Relaxed structures from a DFT study of interstitial H at the basal ⟨a⟩ edge dislocation in Co (P63/mmc)

They can include metastable forms and reference structures, such as a clean host or a free molecule. Learned potentials proposed many of the starting structures, and made any amorphous part.

The defect in the dipole's cell (Co744H, net moment 1234.5 μB), relaxed in RPBE with the first 496 atoms held:
745
Lattice="39.1538 0 0 0.0682 24.4975 2.1788 0 0 8.7151" pbc="T T T"
Co 9.427 5.296 0.511
Co 12.111 5.293 0.528
Co 4.012 5.225 0.642
Co 6.728 5.303 0.561
Co 14.832 5.261 0.603
Co 19.924 0.987 0.742
Co 38.115 0.956 0.746
Co 1.569 1.085 0.725
Co 17.309 1.12 0.718
Co 4.181 1.202 0.7
Co 14.694 1.227 0.691
Co 6.795 1.272 0.68
Co 9.428 1.291 0.673
Co 12.07 1.279 0.676
Co 25.227 4.828 0.71
Co 27.77 4.785 0.712
Co 30.311 4.782 0.713
Co 32.853 4.818 0.712
Co 22.678 4.904 0.705
Co 35.397 4.888 0.71
Co 20.113 5.01 0.694
Co 37.952 4.985 0.704
Co 1.378 5.101 0.686
Co 17.511 5.135 0.667
Co 5.88 9.446 0.857
Co 10.704 9.447 0.927
Co 8.297 9.457 0.914
Co 13.114 9.45 0.887
Co 8.098 3.301 1.234
Co 10.758 3.294 1.22
Co 2.815 3.167 1.345
Co 16.056 3.208 1.316
Co 5.452 3.277 1.287
Co 13.414 3.287 1.257
Co 23.881 2.838 1.432
Co 34.178 2.823 1.438
Co 21.295 2.939 1.408
Co 36.756 2.914 1.421
Co 0.197 3.033 1.391
Co 18.688 3.068 1.37
Co 26.546 6.84 1.409
Co 29.05 6.818 1.407
Co 31.555 6.834 1.409
Co 24.046 6.899 1.417
Co 34.058 6.886 1.416
Co 21.556 6.989 1.432
Co 36.555 6.968 1.428
Co 39.034 7.077 1.449
Co 21.711 11.099 1.433
Co 36.426 11.074 1.426
Co 19.091 7.109 1.463
Co 2.326 7.209 1.496
Co 16.668 7.256 1.538
Co 19.27 11.233 1.478
Co 38.873 11.199 1.466
Co 2.159 11.333 1.507
Co 16.831 11.371 1.524
Co 38.774 15.333 1.453
Co 19.377 15.364 1.459
Co 2.073 15.455 1.482
Co 4.541 15.55 1.504
Co 16.923 15.485 1.489
Co 7.018 15.61 1.521
Co 9.498 15.634 1.53
Co 11.977 15.621 1.527
Co 14.454 15.571 1.511
Co 4.726 7.351 1.606
Co 4.603 11.448 1.552
Co 7.053 11.51 1.598
Co 9.497 11.519 1.625
Co 11.937 11.513 1.614
Co 14.385 11.471 1.573
Co 7.105 7.394 1.748
Co 14.284 7.38 1.679
Co 9.499 7.357 1.81
Co 11.901 7.366 1.789
Co 8.084 5.301 2.708
Co 10.768 5.293 2.689
Co 13.466 5.29 2.739
Co 2.685 5.163 2.847
Co 16.184 5.202 2.819
Co 5.364 5.279 2.782
Co 24.104 8.946 2.848
Co 34.017 8.931 2.846
Co 21.228 0.921 2.93
Co 36.815 0.895 2.934
Co 0.264 1.021 2.915
Co 2.875 1.147 2.892
Co 18.617 1.054 2.909
Co 5.487 1.244 2.867
Co 16.001 1.18 2.883
Co 8.109 1.286 2.854
Co 10.75 1.288 2.852
Co 13.384 1.26 2.861
Co 26.499 4.802 2.89
Co 29.041 4.779 2.891
Co 31.582 4.795 2.891
Co 34.124 4.849 2.89
Co 23.953 4.862 2.887
Co 36.673 4.933 2.886
Co 0.084 5.042 2.875
Co 21.398 4.954 2.88
Co 18.818 5.07 2.862
Co 21.639 9.041 2.872
Co 36.488 9.019 2.867
Co 38.945 9.135 2.894
Co 19.189 9.169 2.905
Co 2.234 9.27 2.934
Co 19.297 13.301 2.887
Co 38.848 13.268 2.879
Co 2.138 13.397 2.919
Co 16.854 13.429 2.932
Co 2 17.507 2.923
Co 17 17.535 2.927
Co 4.494 17.596 2.936
Co 14.507 17.618 2.94
Co 6.996 17.656 2.944
Co 9.501 17.681 2.947
Co 12.005 17.668 2.946
Co 1.774 21.559 2.94
Co 17.234 21.588 2.938
Co 4.356 21.657 2.92
Co 6.929 21.723 2.91
Co 12.077 21.736 2.91
Co 14.652 21.68 2.919
Co 9.502 21.751 2.907
Co 16.754 9.315 2.956
Co 4.665 9.403 2.997
Co 14.325 9.43 3.032
Co 4.591 13.5 2.958
Co 14.402 13.522 2.971
Co 7.047 13.562 2.987
Co 9.499 13.581 2.998
Co 11.949 13.57 2.994
Co 9.501 9.449 3.107
Co 7.091 9.462 3.068
Co 11.908 9.45 3.091
Co 6.774 3.299 3.437
Co 9.428 3.297 3.399
Co 12.088 3.293 3.412
Co 1.503 3.099 3.549
Co 17.375 3.14 3.523
Co 4.133 3.23 3.496
Co 14.736 3.26 3.465
Co 22.59 2.884 3.6
Co 35.466 2.864 3.609
Co 19.995 3.001 3.57
Co 38.051 2.971 3.586
Co 27.798 6.824 3.586
Co 30.302 6.821 3.586
Co 22.799 6.94 3.602
Co 25.295 6.865 3.591
Co 32.807 6.855 3.591
Co 35.308 6.923 3.6
Co 20.319 7.046 3.622
Co 37.798 7.02 3.615
Co 1.109 7.141 3.646
Co 37.65 11.134 3.625
Co 20.49 11.164 3.634
Co 0.845 15.397 3.647
Co 3.142 19.59 3.646
Co 15.861 19.616 3.647
Co 5.689 19.667 3.643
Co 8.231 19.712 3.642
Co 10.772 19.718 3.642
Co 13.314 19.685 3.644
Co 0.411 23.512 3.613
Co 18.601 23.545 3.607
Co 3.012 23.633 3.595
Co 5.606 23.722 3.579
Co 13.402 23.739 3.573
Co 15.998 23.662 3.589
Co 8.2 23.768 3.565
Co 10.802 23.773 3.561
Co 17.873 7.18 3.671
Co 3.531 7.281 3.721
Co 0.939 11.266 3.665
Co 18.051 11.304 3.68
Co 3.38 11.396 3.708
Co 15.61 11.429 3.727
Co 18.152 15.428 3.654
Co 3.305 15.506 3.672
Co 15.69 15.533 3.68
Co 5.779 15.585 3.692
Co 8.258 15.627 3.706
Co 10.738 15.632 3.709
Co 13.216 15.601 3.699
Co 0.583 19.487 3.654
Co 18.421 19.517 3.656
Co 15.473 7.331 3.782
Co 5.828 11.487 3.755
Co 8.277 11.519 3.794
Co 10.717 11.517 3.803
Co 13.16 11.499 3.775
Co 5.916 7.396 3.861
Co 13.095 7.382 3.925
Co 8.299 7.373 3.97
Co 10.701 7.354 3.988
Co 6.728 5.302 4.919
Co 9.427 5.296 4.868
Co 12.111 5.294 4.886
Co 14.694 1.227 5.049
Co 6.795 1.272 5.037
Co 9.428 1.291 5.031
Co 12.07 1.279 5.034
Co 1.378 5.101 5.043
Co 17.511 5.135 5.024
Co 4.011 5.226 4.999
Co 14.831 5.261 4.96
Co 25.342 8.911 5.017
Co 32.779 8.901 5.016
Co 22.87 8.989 5.038
Co 35.254 8.971 5.035
Co 19.924 0.987 5.099
Co 38.115 0.956 5.104
Co 1.569 1.085 5.083
Co 17.309 1.12 5.075
Co 4.181 1.202 5.058
Co 25.227 4.828 5.067
Co 27.77 4.785 5.07
Co 30.311 4.782 5.07
Co 32.853 4.818 5.07
Co 22.678 4.904 5.063
Co 35.397 4.888 5.068
Co 20.113 5.01 5.052
Co 37.952 4.985 5.061
Co 20.412 9.102 5.065
Co 37.719 9.074 5.058
Co 1.014 9.201 5.09
Co 17.97 9.241 5.106
Co 3.45 9.34 5.14
Co 0.915 13.334 5.078
Co 18.077 13.368 5.088
Co 3.363 13.453 5.117
Co 15.628 13.481 5.131
Co 0.76 17.452 5.092
Co 18.241 17.482 5.096
Co 3.245 17.555 5.109
Co 5.744 17.63 5.119
Co 13.257 17.647 5.123
Co 15.755 17.58 5.113
Co 8.248 17.673 5.125
Co 10.753 17.679 5.126
Co 0.477 21.499 5.134
Co 18.531 21.53 5.132
Co 3.067 21.612 5.108
Co 15.941 21.639 5.106
Co 5.642 21.695 5.093
Co 8.215 21.742 5.087
Co 10.789 21.749 5.087
Co 13.364 21.713 5.092
Co 5.88 9.446 5.214
Co 15.539 9.382 5.171
Co 13.114 9.45 5.245
Co 5.819 13.536 5.153
Co 8.274 13.576 5.174
Co 10.724 13.579 5.176
Co 13.175 13.552 5.164
Co 10.704 9.447 5.285
Co 8.297 9.457 5.272
Co 5.452 3.278 5.645
Co 8.099 3.301 5.591
Co 10.759 3.294 5.577
Co 13.414 3.287 5.615
Co 0.197 3.033 5.748
Co 18.688 3.068 5.727
Co 2.815 3.167 5.703
Co 16.056 3.208 5.674
Co 6.902 23.75 5.75
Co 9.5 23.775 5.739
Co 12.103 23.761 5.744
Co 23.881 2.838 5.789
Co 34.178 2.823 5.795
Co 21.295 2.939 5.766
Co 36.756 2.914 5.778
Co 26.546 6.84 5.767
Co 29.05 6.818 5.765
Co 31.555 6.834 5.767
Co 24.046 6.899 5.774
Co 34.058 6.886 5.774
Co 21.556 6.989 5.789
Co 36.555 6.968 5.786
Co 19.091 7.109 5.82
Co 39.034 7.077 5.806
Co 21.711 11.099 5.791
Co 36.426 11.074 5.784
Co 19.27 11.233 5.835
Co 38.873 11.199 5.823
Co 38.774 15.333 5.81
Co 19.377 15.364 5.816
Co 2.073 15.455 5.839
Co 16.923 15.485 5.847
Co 1.865 19.542 5.828
Co 4.416 19.633 5.823
Co 17.138 19.57 5.829
Co 6.96 19.694 5.821
Co 9.501 19.72 5.82
Co 12.043 19.706 5.822
Co 14.587 19.655 5.824
Co 38.261 23.447 5.803
Co 19.906 23.478 5.797
Co 1.712 23.575 5.783
Co 17.298 23.608 5.777
Co 4.309 23.683 5.766
Co 14.7 23.706 5.76
Co 2.326 7.209 5.854
Co 16.668 7.256 5.895
Co 2.159 11.333 5.865
Co 4.603 11.448 5.91
Co 16.831 11.371 5.882
Co 14.385 11.471 5.93
Co 4.541 15.55 5.861
Co 7.018 15.61 5.879
Co 9.498 15.634 5.888
Co 11.977 15.621 5.884
Co 14.454 15.571 5.869
Co 4.726 7.352 5.964
Co 14.284 7.38 6.036
Co 7.053 11.51 5.956
Co 9.497 11.519 5.982
Co 11.937 11.513 5.972
Co 7.105 7.393 6.106
Co 11.901 7.366 6.147
Co 9.498 7.357 6.167
Co 10.768 5.293 7.047
Co 5.364 5.28 7.14
Co 8.084 5.301 7.065
Co 13.467 5.29 7.097
Co 2.875 1.147 7.249
Co 5.487 1.244 7.225
Co 16.001 1.18 7.24
Co 8.109 1.286 7.211
Co 10.75 1.288 7.21
Co 13.385 1.26 7.218
Co 26.499 4.802 7.247
Co 29.041 4.779 7.249
Co 31.582 4.795 7.249
Co 34.124 4.849 7.248
Co 23.953 4.862 7.244
Co 36.673 4.933 7.244
Co 0.084 5.042 7.233
Co 21.398 4.954 7.237
Co 18.818 5.07 7.22
Co 2.685 5.163 7.205
Co 16.184 5.202 7.176
Co 24.104 8.946 7.205
Co 34.017 8.931 7.204
Co 21.639 9.041 7.229
Co 36.488 9.019 7.225
Co 19.297 13.3 7.245
Co 38.848 13.268 7.237
Co 21.228 0.921 7.288
Co 36.815 0.895 7.292
Co 0.264 1.021 7.273
Co 18.617 1.054 7.266
Co 38.945 9.135 7.252
Co 19.189 9.169 7.262
Co 2.234 9.27 7.291
Co 16.754 9.314 7.314
Co 2.138 13.397 7.276
Co 16.854 13.429 7.289
Co 4.591 13.5 7.315
Co 14.402 13.522 7.328
Co 7.047 13.562 7.345
Co 2 17.507 7.28
Co 17.001 17.535 7.285
Co 4.494 17.596 7.293
Co 14.507 17.618 7.297
Co 6.996 17.656 7.302
Co 9.501 17.681 7.305
Co 12.005 17.668 7.304
Co 1.774 21.558 7.298
Co 17.234 21.588 7.296
Co 4.356 21.658 7.278
Co 6.929 21.723 7.268
Co 12.077 21.736 7.267
Co 14.652 21.68 7.276
Co 9.502 21.751 7.265
Co 4.665 9.403 7.354
Co 14.325 9.43 7.389
Co 7.091 9.461 7.426
Co 11.908 9.45 7.449
Co 9.499 13.581 7.356
Co 11.949 13.57 7.351
Co 9.501 9.449 7.464
Co 6.773 3.299 7.794
Co 9.428 3.296 7.756
Co 12.088 3.293 7.769
Co 14.736 3.26 7.823
Co 19.995 3.001 7.927
Co 38.051 2.971 7.944
Co 1.503 3.099 7.906
Co 17.375 3.14 7.881
Co 4.133 3.23 7.853
Co 27.798 6.824 7.944
Co 30.302 6.821 7.944
Co 25.295 6.865 7.948
Co 32.807 6.855 7.948
Co 5.605 23.722 7.937
Co 13.402 23.739 7.93
Co 15.998 23.662 7.947
Co 8.2 23.768 7.922
Co 10.802 23.773 7.919
Co 22.59 2.884 7.958
Co 35.466 2.864 7.967
Co 22.799 6.94 7.959
Co 35.308 6.923 7.958
Co 20.319 7.046 7.98
Co 37.798 7.02 7.973
Co 1.109 7.141 8.003
Co 17.873 7.18 8.028
Co 37.65 11.134 7.982
Co 20.49 11.164 7.992
Co 0.939 11.266 8.022
Co 18.051 11.304 8.037
Co 0.845 15.397 8.005
Co 18.152 15.428 8.011
Co 3.305 15.506 8.03
Co 15.69 15.532 8.037
Co 5.779 15.585 8.049
Co 0.583 19.487 8.012
Co 18.421 19.517 8.013
Co 3.142 19.59 8.003
Co 15.861 19.616 8.005
Co 5.689 19.667 8
Co 8.231 19.712 7.999
Co 10.772 19.718 8
Co 13.314 19.685 8.001
Co 0.411 23.512 7.971
Co 18.601 23.545 7.965
Co 3.012 23.633 7.953
Co 3.531 7.281 8.078
Co 15.473 7.33 8.139
Co 3.38 11.396 8.066
Co 15.61 11.429 8.085
Co 5.828 11.487 8.112
Co 13.16 11.5 8.132
Co 8.258 15.627 8.063
Co 10.738 15.632 8.067
Co 13.216 15.601 8.056
Co 5.916 7.397 8.218
Co 8.276 11.519 8.152
Co 10.717 11.517 8.16
Co 8.298 7.372 8.327
Co 10.701 7.354 8.346
Co 13.095 7.382 8.282
Co 25.342 8.911 9.374
Co 32.779 8.901 9.373
Co 22.87 8.989 9.395
Co 35.254 8.971 9.392
Co 20.412 9.102 9.423
Co 37.719 9.074 9.416
Co 1.014 9.201 9.448
Co 0.915 13.334 9.435
Co 18.077 13.368 9.446
Co 0.76 17.452 9.449
Co 5.642 21.695 9.45
Co 8.215 21.742 9.444
Co 10.789 21.749 9.444
Co 13.364 21.713 9.449
Co 17.97 9.241 9.464
Co 3.45 9.34 9.498
Co 15.539 9.382 9.529
Co 3.363 13.453 9.475
Co 5.819 13.536 9.511
Co 15.628 13.481 9.489
Co 8.274 13.576 9.531
Co 10.724 13.579 9.534
Co 13.175 13.551 9.521
Co 18.241 17.482 9.453
Co 3.245 17.555 9.466
Co 5.744 17.63 9.477
Co 13.257 17.647 9.48
Co 15.755 17.58 9.471
Co 8.248 17.673 9.482
Co 10.753 17.679 9.484
Co 0.477 21.499 9.492
Co 18.531 21.53 9.49
Co 3.066 21.612 9.465
Co 15.941 21.639 9.463
Co 1.712 23.575 10.14
Co 17.298 23.608 10.134
Co 4.309 23.683 10.124
Co 6.902 23.75 10.108
Co 14.7 23.706 10.117
Co 9.5 23.776 10.097
Co 12.103 23.761 10.102
Co 1.865 19.542 10.185
Co 4.416 19.632 10.18
Co 17.138 19.57 10.187
Co 6.96 19.694 10.178
Co 9.501 19.72 10.178
Co 12.043 19.706 10.179
Co 14.587 19.655 10.181
Co 38.261 23.447 10.16
Co 19.906 23.478 10.154
Co 27.724 0.731 0.792
Co 30.327 0.727 0.793
Co 25.125 0.776 0.777
Co 32.925 0.763 0.779
Co 35.517 0.841 0.763
Co 22.529 0.863 0.76
Co 24.244 15.088 1.342
Co 29.031 2.748 1.447
Co 26.456 2.774 1.443
Co 31.605 2.766 1.445
Co 26.615 10.935 1.364
Co 29.065 10.916 1.355
Co 31.516 10.927 1.363
Co 24.161 10.995 1.392
Co 33.972 10.98 1.389
Co 21.815 15.22 1.413
Co 36.336 15.194 1.408
Co 29.077 17.139 2.537
Co 26.675 17.125 2.58
Co 31.479 17.117 2.579
Co 26.626 12.986 2.747
Co 29.07 12.975 2.727
Co 31.514 12.979 2.746
Co 24.297 17.137 2.715
Co 33.858 17.119 2.711
Co 26.58 8.885 2.83
Co 29.059 8.864 2.824
Co 31.539 8.879 2.83
Co 24.179 13.047 2.793
Co 33.963 13.031 2.79
Co 36.408 13.134 2.836
Co 21.736 13.16 2.841
Co 21.906 17.281 2.841
Co 36.249 17.255 2.838
Co 23.827 0.815 2.947
Co 34.221 0.798 2.95
Co 19.473 17.421 2.901
Co 38.682 17.391 2.898
Co 26.424 0.749 2.964
Co 29.026 0.723 2.973
Co 31.627 0.74 2.965
Co 22.459 21.324 3.022
Co 35.705 21.3 3.023
Co 38.329 21.434 2.973
Co 19.834 21.464 2.973
Co 25.098 21.224 3.08
Co 27.75 21.207 3.128
Co 30.417 21.203 3.129
Co 33.068 21.21 3.081
Co 27.871 15.041 3.426
Co 30.277 15.037 3.425
Co 27.84 10.921 3.536
Co 30.29 10.918 3.535
Co 32.689 15.044 3.481
Co 25.46 15.056 3.484
Co 25.169 2.801 3.618
Co 27.744 2.756 3.625
Co 30.319 2.752 3.626
Co 32.892 2.79 3.622
Co 32.744 10.948 3.552
Co 22.935 11.042 3.59
Co 25.388 10.96 3.555
Co 35.2 11.022 3.585
Co 23.03 15.148 3.56
Co 35.12 15.126 3.555
Co 20.598 15.294 3.617
Co 37.553 15.264 3.612
Co 21.213 23.411 3.63
Co 36.956 23.383 3.635
Co 34.495 19.244 3.732
Co 23.662 19.265 3.732
Co 21.01 19.396 3.678
Co 37.148 19.368 3.677
Co 26.447 23.23 3.675
Co 29.088 23.209 3.68
Co 31.728 23.221 3.676
Co 23.828 23.295 3.657
Co 34.344 23.277 3.661
Co 26.38 19.209 3.806
Co 29.081 19.222 3.822
Co 31.779 19.199 3.806
Co 27.853 17.104 4.723
Co 30.302 17.1 4.722
Co 25.48 17.118 4.819
Co 32.675 17.105 4.818
Co 25.403 13.01 4.947
Co 27.849 12.98 4.912
Co 30.291 12.976 4.911
Co 32.738 12.997 4.945
Co 27.819 8.87 5.004
Co 30.299 8.867 5.004
Co 22.955 13.097 4.996
Co 35.187 13.076 4.993
Co 20.516 13.23 5.043
Co 37.628 13.2 5.037
Co 23.102 17.204 4.965
Co 35.053 17.182 4.962
Co 27.725 0.732 5.15
Co 25.125 0.776 5.136
Co 32.924 0.763 5.138
Co 35.516 0.841 5.121
Co 22.529 0.863 5.118
Co 37.461 17.325 5.053
Co 20.694 17.354 5.057
Co 30.327 0.727 5.15
Co 34.387 21.245 5.23
Co 23.779 21.264 5.23
Co 21.144 21.395 5.174
Co 37.02 21.367 5.175
Co 26.417 21.216 5.284
Co 29.084 21.215 5.316
Co 31.75 21.206 5.284
H 29.079 18.249 5.401
Co 26.664 15.043 5.632
Co 29.074 15.042 5.602
Co 31.484 15.035 5.63
Co 26.615 10.936 5.722
Co 29.065 10.918 5.713
Co 31.516 10.928 5.72
Co 24.161 10.995 5.75
Co 33.972 10.979 5.746
Co 24.244 15.089 5.699
Co 33.905 15.071 5.696
Co 29.032 2.749 5.805
Co 26.457 2.774 5.801
Co 31.605 2.766 5.803
Co 21.814 15.22 5.771
Co 36.336 15.194 5.766
Co 38.448 19.429 5.842
Co 19.71 19.459 5.843
Co 22.52 23.348 5.822
Co 25.134 23.258 5.848
Co 35.65 23.325 5.827
Co 22.324 19.33 5.878
Co 35.834 19.305 5.878
Co 27.763 23.215 5.859
Co 30.413 23.21 5.86
Co 33.04 23.245 5.85
Co 25.022 19.221 5.953
Co 27.686 19.226 6.027
Co 30.474 19.222 6.027
Co 33.136 19.206 5.953
Co 26.669 17.117 6.945
Co 29.077 17.126 6.92
Co 31.485 17.111 6.944
Co 26.628 12.989 7.106
Co 29.07 12.977 7.088
Co 31.512 12.981 7.104
Co 33.963 13.03 7.147
Co 24.294 17.138 7.072
Co 33.861 17.119 7.069
Co 26.58 8.886 7.188
Co 29.059 8.864 7.181
Co 31.538 8.879 7.188
Co 24.178 13.046 7.15
Co 36.408 13.134 7.194
Co 21.735 13.16 7.199
Co 21.905 17.281 7.2
Co 36.25 17.255 7.196
Co 26.424 0.749 7.322
Co 29.026 0.724 7.331
Co 31.627 0.74 7.323
Co 23.828 0.814 7.305
Co 34.22 0.797 7.307
Co 19.473 17.421 7.259
Co 38.682 17.391 7.256
Co 38.329 21.434 7.331
Co 19.834 21.464 7.33
Co 25.102 21.221 7.439
Co 33.064 21.207 7.439
Co 22.46 21.324 7.38
Co 35.704 21.3 7.38
Co 27.752 21.207 7.492
Co 30.415 21.203 7.492
Co 27.869 15.048 7.789
Co 30.279 15.043 7.788
Co 32.692 15.04 7.838
Co 25.456 15.052 7.84
Co 27.84 10.922 7.894
Co 30.29 10.918 7.893
Co 32.744 10.948 7.909
Co 22.935 11.042 7.948
Co 25.388 10.96 7.912
Co 35.2 11.022 7.943
Co 23.029 15.148 7.917
Co 35.12 15.126 7.913
Co 25.169 2.802 7.975
Co 27.744 2.756 7.982
Co 30.319 2.752 7.984
Co 32.892 2.79 7.979
Co 20.597 15.293 7.975
Co 37.554 15.264 7.97
Co 21.009 19.396 8.035
Co 37.149 19.369 8.035
Co 26.447 23.23 8.033
Co 29.088 23.21 8.039
Co 31.728 23.221 8.035
Co 23.828 23.294 8.015
Co 34.345 23.275 8.018
Co 21.213 23.411 7.987
Co 36.956 23.383 7.993
Co 34.495 19.244 8.09
Co 23.663 19.265 8.09
Co 26.383 19.203 8.175
Co 29.079 19.208 8.214
Co 31.776 19.195 8.175
Co 27.873 17.139 9.089
Co 30.282 17.134 9.089
Co 25.485 17.11 9.176
Co 32.67 17.098 9.173
Co 25.404 13.01 9.305
Co 27.849 12.979 9.271
Co 30.291 12.975 9.27
Co 32.737 12.997 9.303
Co 23.106 17.205 9.323
Co 35.05 17.182 9.32
Co 27.819 8.87 9.361
Co 30.299 8.867 9.361
Co 22.956 13.096 9.354
Co 35.186 13.075 9.35
Co 20.517 13.23 9.401
Co 37.628 13.199 9.395
Co 37.46 17.325 9.411
Co 20.696 17.354 9.415
Co 21.144 21.395 9.532
Co 37.019 21.367 9.532
Co 26.424 21.207 9.647
Co 31.743 21.198 9.648
Co 34.387 21.244 9.588
Co 23.779 21.263 9.588
Co 29.084 21.204 9.677
Co 26.666 15.045 9.988
Co 31.483 15.037 9.986
Co 29.074 15.05 9.956
Co 33.904 15.071 10.054
Co 22.324 19.33 10.235
Co 35.834 19.306 10.235
Co 38.448 19.429 10.199
Co 19.71 19.459 10.201
Co 27.765 23.216 10.215
Co 30.41 23.212 10.216
Co 33.038 23.241 10.207
Co 22.521 23.348 10.18
Co 25.136 23.255 10.204
Co 35.65 23.324 10.184
Co 25.021 19.217 10.309
Co 33.137 19.203 10.309
Co 27.736 19.205 10.371
Co 30.424 19.2 10.371
